Relaxed structures from a DFT study of Ni on Ga's site at the threading edge (a-type) dislocation in GaN (P63mc)

They can include metastable forms and reference structures, such as a clean host or a free molecule. Learned potentials proposed many of the starting structures, and made any amorphous part.

The defect in the dipole's cell (Ga339N340Ni, charge -1, net moment 2 μB), relaxed in r2SCAN:
680
Lattice="27.1054 0 -0.0001 1.511 27.6512 -0.0001 0 0 10.3674" pbc="T T T"
Ga 26.244 1.749 0
Ga 2.553 1.93 -0.001
Ga 4.12 4.73 0.001
Ga 7.866 4.749 0.001
Ga 19.52 7.011 0.001
Ga 22.719 7.032 0.001
Ga 17.972 9.806 0.004
Ga 21.073 9.77 0.005
Ga 24.165 9.847 0.006
Ga 14.91 9.947 0.002
Ga 27.194 10.044 0.005
Ga 11.895 10.133 0.002
Ga 3.011 10.375 0
Ga 19.517 12.541 0.006
Ga 22.578 12.561 0.008
Ga 16.497 12.697 0.003
Ga 25.586 12.764 0.007
Ga 13.502 12.901 0.001
Ga 1.441 13.058 0.005
Ga 10.527 13.127 0.002
Ga 4.45 13.267 0.004
Ga 7.513 13.288 0.003
Ga 21.035 15.253 0.006
Ga 18.056 15.429 0.003
Ga 24.013 15.463 0.009
Ga 15.083 15.669 0
Ga 26.974 15.769 0.008
Ga 12.083 15.867 0.002
Ga 2.891 15.975 0.007
Ga 9.047 16.017 0.005
Ga 5.967 16.057 0.005
Ga 19.649 18.112 0.028
Ga 25.315 18.479 0.015
Ga 13.709 18.608 0.001
Ga 1.26 18.685 0.009
Ga 10.627 18.748 0.003
Ga 4.371 18.796 0.006
Ga 7.506 18.816 0.004
Ga 23.162 21.127 0.012
Ga 26.478 21.333 0.005
Ga 2.642 21.487 0.003
Ga 9.119 21.54 0
Ga 5.887 21.556 0.002
Ga 17.537 23.889 0.001
Ga 24.531 23.907 0.004
Ga 27.939 24.096 0.001
Ga 4.192 24.239 0
Ga 7.505 24.281 -0.001
Ga 26.133 26.66 0.001
Ga 2.437 26.837 0
N 17.975 9.815 1.949
N 21.077 9.775 1.949
N 24.171 9.855 1.949
N 14.905 9.959 1.95
N 11.877 10.149 1.947
N 27.209 10.055 1.948
N 3.033 10.378 1.929
N 8.941 10.421 1.927
N 5.986 10.652 1.905
N 19.524 12.553 1.941
N 22.575 12.572 1.942
N 16.505 12.71 1.944
N 25.578 12.778 1.946
N 13.509 12.92 1.946
N 1.433 13.07 1.943
N 10.532 13.139 1.941
N 4.435 13.296 1.935
N 7.525 13.317 1.934
N 21.04 15.268 1.925
N 18.056 15.437 1.935
N 24.012 15.477 1.941
N 15.087 15.688 1.944
N 26.966 15.786 1.948
N 12.089 15.882 1.944
N 2.88 15.992 1.946
N 9.057 16.033 1.944
N 5.967 16.07 1.944
N 19.621 18.126 1.927
N 22.449 18.128 1.917
N 16.706 18.442 1.934
N 25.338 18.498 1.95
N 13.693 18.621 1.943
N 1.269 18.695 1.95
N 4.374 18.8 1.95
N 7.508 18.82 1.949
N 10.626 18.757 1.947
N 18.638 21.192 1.865
N 15.518 21.294 1.945
N 19.52 1.534 1.963
N 16.189 1.591 1.963
N 22.856 1.575 1.964
N 12.815 1.748 1.963
N 26.246 1.721 1.964
N 2.557 1.905 1.967
N 9.421 1.924 1.966
N 5.993 2.084 1.973
N 17.879 4.28 1.96
N 21.163 4.265 1.96
N 24.471 4.334 1.961
N 14.584 4.374 1.961
N 0.728 4.493 1.964
N 11.241 4.538 1.964
N 4.165 4.706 1.973
N 7.818 4.727 1.973
N 19.522 7.009 1.956
N 22.733 7.029 1.956
N 16.32 7.076 1.956
N 25.955 7.143 1.957
N 13.119 7.217 1.957
N 2.091 7.361 1.955
N 9.891 7.416 1.955
N 5.21 7.797 1.955
N 6.779 7.809 1.955
N 23.286 21.123 1.961
N 26.52 21.329 1.956
N 12.326 21.443 1.951
N 2.654 21.476 1.957
N 5.89 21.546 1.956
N 9.115 21.533 1.954
N 21.029 23.653 1.975
N 17.517 23.893 1.965
N 24.534 23.875 1.97
N 14.141 24.057 1.957
N 27.942 24.07 1.963
N 4.191 24.216 1.961
N 10.81 24.206 1.959
N 7.504 24.263 1.96
N 19.348 26.468 1.966
N 22.712 26.463 1.968
N 15.938 26.64 1.962
N 26.132 26.626 1.965
N 2.437 26.806 1.964
N 12.554 26.811 1.962
N 5.828 26.962 1.966
N 9.179 26.963 1.965
Ga 17.847 0.676 2.589
Ga 21.191 0.672 2.59
Ga 14.469 0.827 2.59
Ga 24.58 0.816 2.592
Ga 0.884 0.994 2.593
Ga 11.084 1.001 2.591
Ga 4.306 1.167 2.59
Ga 7.679 1.169 2.59
Ga 16.214 3.438 2.591
Ga 19.518 3.38 2.592
Ga 22.829 3.42 2.592
Ga 12.879 3.588 2.591
Ga 26.183 3.56 2.593
Ga 2.481 3.746 2.597
Ga 9.498 3.767 2.595
Ga 5.994 3.963 2.597
Ga 17.906 6.122 2.594
Ga 21.133 6.105 2.594
Ga 14.683 6.217 2.592
Ga 24.373 6.173 2.594
Ga 0.528 6.328 2.593
Ga 11.447 6.378 2.591
Ga 3.817 6.528 2.594
Ga 8.174 6.551 2.594
Ga 19.517 8.846 2.597
Ga 16.399 8.916 2.597
Ga 22.649 8.864 2.598
Ga 25.758 8.977 2.6
Ga 13.322 9.06 2.597
Ga 1.699 9.185 2.6
Ga 10.291 9.248 2.598
Ga 4.609 9.553 2.593
Ga 7.377 9.57 2.592
Ga 17.976 11.646 2.597
Ga 21.056 11.603 2.598
Ga 24.132 11.684 2.6
Ga 14.946 11.803 2.595
Ga 27.15 11.897 2.598
Ga 11.947 12.001 2.594
Ga 3.005 12.198 2.597
Ga 8.972 12.243 2.595
Ga 5.986 12.408 2.595
Ga 19.508 14.369 2.595
Ga 22.575 14.385 2.6
Ga 16.505 14.548 2.592
Ga 25.576 14.609 2.598
Ga 13.528 14.77 2.592
Ga 1.432 14.901 2.598
Ga 10.531 14.972 2.594
Ga 4.443 15.101 2.598
Ga 7.506 15.122 2.597
Ga 21.017 17.059 2.586
Ga 18.088 17.269 2.581
Ga 23.992 17.292 2.597
Ga 15.146 17.538 2.588
Ga 26.919 17.624 2.6
Ga 12.123 17.722 2.591
Ga 2.85 17.816 2.598
Ga 5.948 17.893 2.596
Ga 9.054 17.858 2.594
Ga 22.001 19.857 2.593
Ga 17.041 20.271 2.561
Ga 25.001 20.31 2.588
Ga 13.88 20.454 2.581
Ga 28.187 20.518 2.59
Ga 4.293 20.629 2.592
Ga 10.699 20.589 2.588
Ga 7.502 20.651 2.591
Ga 19.177 22.907 2.577
Ga 22.864 22.931 2.598
Ga 15.776 23.118 2.577
Ga 26.298 23.152 2.591
Ga 2.552 23.308 2.59
Ga 12.439 23.277 2.584
Ga 5.86 23.382 2.59
Ga 9.145 23.37 2.588
Ga 21.026 25.552 2.586
Ga 17.599 25.721 2.587
Ga 24.46 25.719 2.589
Ga 14.208 25.893 2.587
Ga 27.877 25.905 2.591
Ga 10.838 26.049 2.588
Ga 4.163 26.058 2.59
Ga 7.504 26.108 2.589
Ni 19.71 19.914 2.726
N 17.91 6.128 4.547
N 21.127 6.113 4.547
N 14.708 6.218 4.545
N 24.348 6.18 4.546
N 0.447 6.321 4.543
N 11.532 6.366 4.542
N 3.561 6.49 4.524
N 8.436 6.512 4.524
N 19.514 8.841 4.542
N 16.401 8.906 4.541
N 22.643 8.86 4.542
N 13.34 9.044 4.539
N 25.742 8.966 4.54
N 1.662 9.166 4.535
N 10.332 9.226 4.535
N 4.538 9.539 4.505
N 7.452 9.557 4.505
N 17.967 11.63 4.536
N 21.056 11.59 4.537
N 24.142 11.668 4.538
N 14.938 11.785 4.537
N 27.158 11.879 4.538
N 11.942 11.98 4.538
N 3.003 12.193 4.528
N 8.978 12.236 4.527
N 5.988 12.372 4.516
N 19.5 14.344 4.527
N 22.592 14.36 4.531
N 16.496 14.528 4.531
N 25.593 14.591 4.536
N 13.519 14.749 4.537
N 1.442 14.889 4.537
N 10.524 14.96 4.535
N 4.451 15.083 4.533
N 7.499 15.105 4.532
N 21.055 16.997 4.504
N 18.095 17.243 4.514
N 24.001 17.275 4.523
N 15.157 17.518 4.534
N 26.918 17.609 4.543
N 12.124 17.709 4.539
N 2.852 17.806 4.541
N 9.05 17.848 4.54
N 5.947 17.885 4.54
N 17.143 20.253 4.534
N 24.932 20.302 4.546
N 13.912 20.45 4.543
N 28.169 20.519 4.549
N 4.288 20.632 4.548
N 10.706 20.588 4.545
N 7.501 20.653 4.546
N 15.786 23.128 4.548
N 12.441 23.29 4.549
N 17.844 0.7 4.557
N 21.194 0.699 4.557
N 24.582 0.849 4.555
N 14.47 0.851 4.554
N 0.884 1.025 4.557
N 11.085 1.026 4.556
N 4.31 1.2 4.561
N 7.675 1.201 4.561
N 19.517 3.398 4.553
N 22.827 3.442 4.553
N 16.215 3.456 4.552
N 12.887 3.603 4.553
N 26.175 3.582 4.553
N 2.467 3.763 4.561
N 9.512 3.779 4.56
N 5.994 4.025 4.573
N 20.299 19.834 4.573
N 21.872 19.851 4.564
N 19.213 22.938 4.556
N 22.855 22.954 4.57
N 26.291 23.167 4.559
N 2.55 23.326 4.554
N 5.859 23.397 4.552
N 9.144 23.383 4.55
N 21.03 25.58 4.563
N 17.604 25.741 4.556
N 24.463 25.753 4.556
N 14.208 25.916 4.553
N 27.878 25.935 4.556
N 4.166 26.086 4.556
N 7.504 26.129 4.555
N 10.834 26.073 4.554
Ga 4.883 7.713 5.089
Ga 7.11 7.73 5.089
Ga 16.187 1.612 5.181
Ga 19.518 1.553 5.181
Ga 22.857 1.601 5.182
Ga 26.245 1.749 5.183
Ga 12.819 1.767 5.181
Ga 2.553 1.93 5.183
Ga 9.426 1.943 5.181
Ga 5.994 2.118 5.18
Ga 17.879 4.291 5.182
Ga 21.16 4.278 5.182
Ga 24.464 4.35 5.181
Ga 14.59 4.385 5.18
Ga 0.709 4.504 5.179
Ga 11.261 4.544 5.177
Ga 4.12 4.73 5.184
Ga 7.866 4.749 5.184
Ga 19.52 7.011 5.184
Ga 22.719 7.032 5.184
Ga 16.332 7.075 5.183
Ga 25.91 7.142 5.183
Ga 13.165 7.211 5.18
Ga 1.945 7.349 5.182
Ga 10.041 7.401 5.181
Ga 17.972 9.806 5.188
Ga 21.073 9.769 5.189
Ga 24.165 9.845 5.191
Ga 14.91 9.947 5.186
Ga 27.194 10.043 5.189
Ga 11.895 10.134 5.186
Ga 3.011 10.375 5.183
Ga 8.968 10.417 5.182
Ga 5.989 10.575 5.171
Ga 19.518 12.54 5.19
Ga 22.58 12.557 5.193
Ga 16.497 12.697 5.186
Ga 25.589 12.761 5.19
Ga 13.502 12.901 5.185
Ga 1.442 13.058 5.188
Ga 10.527 13.127 5.186
Ga 4.45 13.267 5.187
Ga 7.514 13.288 5.186
Ga 21.04 15.245 5.194
Ga 18.056 15.426 5.185
Ga 24.021 15.456 5.193
Ga 15.084 15.669 5.183
Ga 26.977 15.768 5.191
Ga 12.084 15.867 5.186
Ga 2.893 15.975 5.191
Ga 9.048 16.017 5.188
Ga 5.968 16.057 5.189
Ga 19.663 18.08 5.184
Ga 22.432 18.084 5.207
Ga 16.747 18.421 5.179
Ga 25.325 18.479 5.197
Ga 13.711 18.608 5.183
Ga 1.266 18.685 5.193
Ga 10.628 18.748 5.186
Ga 4.374 18.796 5.189
Ga 7.507 18.816 5.188
Ga 18.87 21.108 5.166
Ga 23.232 21.14 5.198
Ga 15.587 21.287 5.172
Ga 26.493 21.332 5.185
Ga 12.347 21.446 5.18
Ga 2.647 21.487 5.185
Ga 9.12 21.54 5.183
Ga 5.889 21.556 5.185
Ga 21.028 23.7 5.188
Ga 17.531 23.893 5.178
Ga 24.537 23.915 5.191
Ga 14.149 24.074 5.179
Ga 27.941 24.098 5.186
Ga 4.193 24.24 5.184
Ga 10.811 24.224 5.181
Ga 7.505 24.282 5.183
Ga 19.344 26.493 5.18
Ga 22.715 26.495 5.181
Ga 15.942 26.659 5.182
Ga 26.134 26.662 5.184
Ga 2.438 26.838 5.184
Ga 12.555 26.835 5.181
Ga 5.832 26.989 5.182
Ga 9.176 26.988 5.181
N 19.519 1.533 7.146
N 16.19 1.59 7.147
N 22.856 1.575 7.148
N 12.816 1.746 7.147
N 26.248 1.724 7.148
N 9.421 1.924 7.15
N 17.879 4.28 7.144
N 21.163 4.265 7.144
N 24.471 4.335 7.145
N 14.584 4.374 7.145
N 0.728 4.494 7.148
N 11.241 4.537 7.147
N 19.522 7.009 7.139
N 22.732 7.029 7.14
N 16.32 7.076 7.14
N 25.954 7.143 7.141
N 13.119 7.216 7.141
N 2.091 7.361 7.139
N 9.891 7.416 7.138
N 5.21 7.797 7.138
N 6.779 7.809 7.139
N 17.975 9.815 7.133
N 21.077 9.776 7.133
N 24.17 9.856 7.133
N 14.905 9.958 7.133
N 11.876 10.149 7.131
N 27.21 10.053 7.131
N 3.034 10.377 7.112
N 8.941 10.421 7.111
N 5.987 10.652 7.088
N 19.525 12.557 7.125
N 22.573 12.576 7.127
N 16.503 12.706 7.127
N 25.581 12.773 7.129
N 13.509 12.919 7.13
N 1.434 13.068 7.127
N 10.532 13.139 7.125
N 4.436 13.295 7.118
N 7.525 13.316 7.118
N 21.038 15.285 7.113
N 18.049 15.428 7.118
N 24.022 15.467 7.124
N 15.085 15.686 7.127
N 26.971 15.783 7.132
N 12.088 15.882 7.128
N 2.883 15.991 7.129
N 9.057 16.033 7.127
N 5.968 16.07 7.128
N 19.576 18.097 7.095
N 22.486 18.115 7.111
N 16.698 18.438 7.118
N 25.359 18.497 7.134
N 13.688 18.622 7.126
N 1.28 18.695 7.134
N 4.379 18.8 7.133
N 7.509 18.82 7.132
N 10.624 18.757 7.13
N 18.596 21.15 7.098
N 23.467 21.175 7.124
N 15.497 21.298 7.124
N 26.571 21.337 7.138
N 12.319 21.445 7.133
N 2.672 21.48 7.139
N 5.895 21.548 7.139
N 9.114 21.534 7.137
N 17.513 23.884 7.143
N 14.138 24.06 7.14
N 27.951 24.077 7.146
N 4.195 24.219 7.145
N 10.809 24.207 7.142
N 7.505 24.264 7.144
N 15.939 26.637 7.146
N 26.137 26.634 7.149
N 2.439 26.809 7.148
N 12.554 26.812 7.145
N 5.829 26.963 7.149
N 9.179 26.964 7.149
N 2.557 1.907 7.15
N 5.993 2.085 7.157
N 4.165 4.706 7.156
N 7.818 4.727 7.157
N 21.033 23.641 7.161
N 24.554 23.898 7.154
N 19.349 26.463 7.151
N 22.713 26.463 7.152
Ga 19.915 19.925 7.666
Ga 22.142 19.947 7.674
Ga 17.848 0.673 7.773
Ga 21.19 0.672 7.774
Ga 14.47 0.825 7.774
Ga 24.582 0.821 7.776
Ga 0.885 0.996 7.777
Ga 11.084 1.001 7.775
Ga 4.306 1.167 7.774
Ga 7.68 1.17 7.773
Ga 16.214 3.437 7.775
Ga 19.518 3.38 7.775
Ga 22.829 3.421 7.776
Ga 12.879 3.587 7.775
Ga 26.184 3.561 7.777
Ga 2.481 3.747 7.78
Ga 9.498 3.767 7.779
Ga 5.994 3.964 7.781
Ga 17.906 6.121 7.777
Ga 21.133 6.105 7.778
Ga 14.683 6.216 7.776
Ga 24.373 6.173 7.778
Ga 0.528 6.328 7.777
Ga 11.448 6.377 7.775
Ga 3.817 6.528 7.778
Ga 8.174 6.551 7.778
Ga 19.517 8.846 7.781
Ga 16.399 8.916 7.781
Ga 22.649 8.865 7.782
Ga 25.757 8.977 7.783
Ga 13.322 9.059 7.781
Ga 1.7 9.184 7.784
Ga 10.291 9.247 7.782
Ga 4.61 9.552 7.777
Ga 7.377 9.57 7.776
Ga 17.977 11.647 7.781
Ga 21.056 11.604 7.782
Ga 24.131 11.685 7.784
Ga 14.944 11.801 7.78
Ga 27.152 11.894 7.782
Ga 11.946 12 7.778
Ga 3.006 12.197 7.78
Ga 8.973 12.242 7.778
Ga 5.987 12.407 7.779
Ga 19.509 14.373 7.78
Ga 22.574 14.392 7.783
Ga 16.5 14.54 7.777
Ga 25.582 14.603 7.783
Ga 13.526 14.768 7.776
Ga 1.436 14.899 7.782
Ga 10.53 14.971 7.778
Ga 4.445 15.099 7.782
Ga 7.507 15.121 7.781
Ga 21.031 17.082 7.774
Ga 18.06 17.248 7.777
Ga 24.014 17.283 7.785
Ga 15.136 17.535 7.772
Ga 26.933 17.619 7.784
Ga 12.119 17.721 7.775
Ga 2.857 17.814 7.782
Ga 5.95 17.892 7.78
Ga 9.054 17.858 7.778
Ga 16.991 20.263 7.763
Ga 25.074 20.314 7.789
Ga 13.866 20.455 7.767
Ga 28.214 20.519 7.777
Ga 4.302 20.629 7.776
Ga 10.695 20.589 7.772
Ga 7.503 20.651 7.775
Ga 19.161 22.913 7.764
Ga 22.899 22.933 7.778
Ga 15.767 23.118 7.763
Ga 26.31 23.156 7.772
Ga 2.557 23.31 7.774
Ga 12.437 23.278 7.768
Ga 5.862 23.383 7.774
Ga 9.145 23.37 7.772
Ga 21.029 25.546 7.769
Ga 17.599 25.716 7.771
Ga 24.467 25.73 7.776
Ga 14.207 25.893 7.772
Ga 27.881 25.909 7.776
Ga 10.837 26.05 7.772
Ga 4.164 26.06 7.774
Ga 7.505 26.109 7.773
N 17.844 0.701 9.74
N 21.194 0.7 9.741
N 24.581 0.848 9.74
N 14.47 0.85 9.738
N 0.883 1.025 9.741
N 11.085 1.026 9.74
N 4.31 1.2 9.745
N 7.675 1.201 9.745
N 19.517 3.398 9.736
N 22.827 3.442 9.737
N 16.215 3.456 9.736
N 12.887 3.603 9.736
N 26.175 3.582 9.737
N 2.467 3.763 9.745
N 9.512 3.779 9.744
N 17.91 6.128 9.731
N 21.127 6.113 9.731
N 14.708 6.218 9.729
N 24.348 6.18 9.73
N 0.447 6.322 9.727
N 11.532 6.366 9.726
N 3.561 6.49 9.707
N 8.436 6.512 9.707
N 19.514 8.841 9.725
N 16.401 8.906 9.724
N 22.643 8.861 9.726
N 13.34 9.044 9.723
N 25.741 8.967 9.724
N 1.661 9.167 9.719
N 10.332 9.225 9.719
N 4.538 9.54 9.689
N 7.452 9.557 9.689
N 17.966 11.63 9.72
N 21.055 11.591 9.721
N 24.14 11.67 9.722
N 14.938 11.785 9.721
N 27.157 11.881 9.723
N 11.942 11.98 9.722
N 3.002 12.193 9.712
N 8.978 12.236 9.711
N 5.988 12.373 9.7
N 19.498 14.344 9.71
N 22.587 14.364 9.713
N 16.496 14.528 9.716
N 25.587 14.595 9.721
N 13.518 14.748 9.721
N 1.44 14.89 9.721
N 10.523 14.96 9.719
N 4.45 15.083 9.717
N 7.499 15.105 9.716
N 21.029 17.009 9.687
N 18.092 17.246 9.705
N 23.983 17.284 9.714
N 15.152 17.517 9.717
N 26.911 17.611 9.727
N 12.123 17.709 9.723
N 2.849 17.806 9.726
N 9.049 17.848 9.724
N 5.945 17.885 9.724
N 20.241 19.847 9.697
N 21.802 19.86 9.72
N 17.141 20.246 9.715
N 24.909 20.304 9.749
N 13.912 20.45 9.728
N 28.162 20.519 9.737
N 4.285 20.632 9.733
N 10.706 20.588 9.73
N 7.5 20.653 9.731
N 19.218 22.945 9.727
N 15.788 23.127 9.733
N 26.289 23.166 9.741
N 2.548 23.326 9.738
N 12.441 23.29 9.733
N 5.859 23.397 9.736
N 9.144 23.383 9.734
N 21.031 25.585 9.745
N 17.604 25.738 9.739
N 24.462 25.75 9.744
N 14.208 25.916 9.737
N 27.877 25.934 9.74
N 4.166 26.086 9.74
N 7.504 26.129 9.738
N 10.834 26.073 9.738
N 5.994 4.025 9.757
N 22.85 22.952 9.75
Ga 4.883 7.713 10.273
Ga 7.109 7.73 10.273
Ga 16.186 1.613 10.365
Ga 19.518 1.553 10.365
Ga 22.857 1.601 10.366
Ga 12.819 1.767 10.365
Ga 9.426 1.943 10.365
Ga 5.994 2.118 10.363
Ga 17.879 4.292 10.365
Ga 21.16 4.278 10.366
Ga 14.59 4.385 10.363
Ga 24.464 4.35 10.365
Ga 0.708 4.504 10.363
Ga 11.262 4.544 10.361
Ga 16.331 7.075 10.366
Ga 25.91 7.143 10.366
Ga 13.165 7.211 10.364
Ga 1.945 7.349 10.366
Ga 10.041 7.401 10.365
Ga 8.968 10.417 10.366
Ga 5.989 10.575 10.355
Ga 22.402 18.111 10.366
Ga 16.741 18.421 10.365
Ga 18.88 21.109 10.359
Ga 15.594 21.285 10.36
Ga 12.348 21.446 10.365
Ga 21.023 23.706 10.364
Ga 14.151 24.073 10.363
Ga 10.811 24.224 10.365
Ga 19.343 26.494 10.363
Ga 22.715 26.496 10.365
Ga 15.943 26.658 10.366
Ga 12.555 26.835 10.365
Ga 5.832 26.989 10.366
Ga 9.176 26.988 10.365
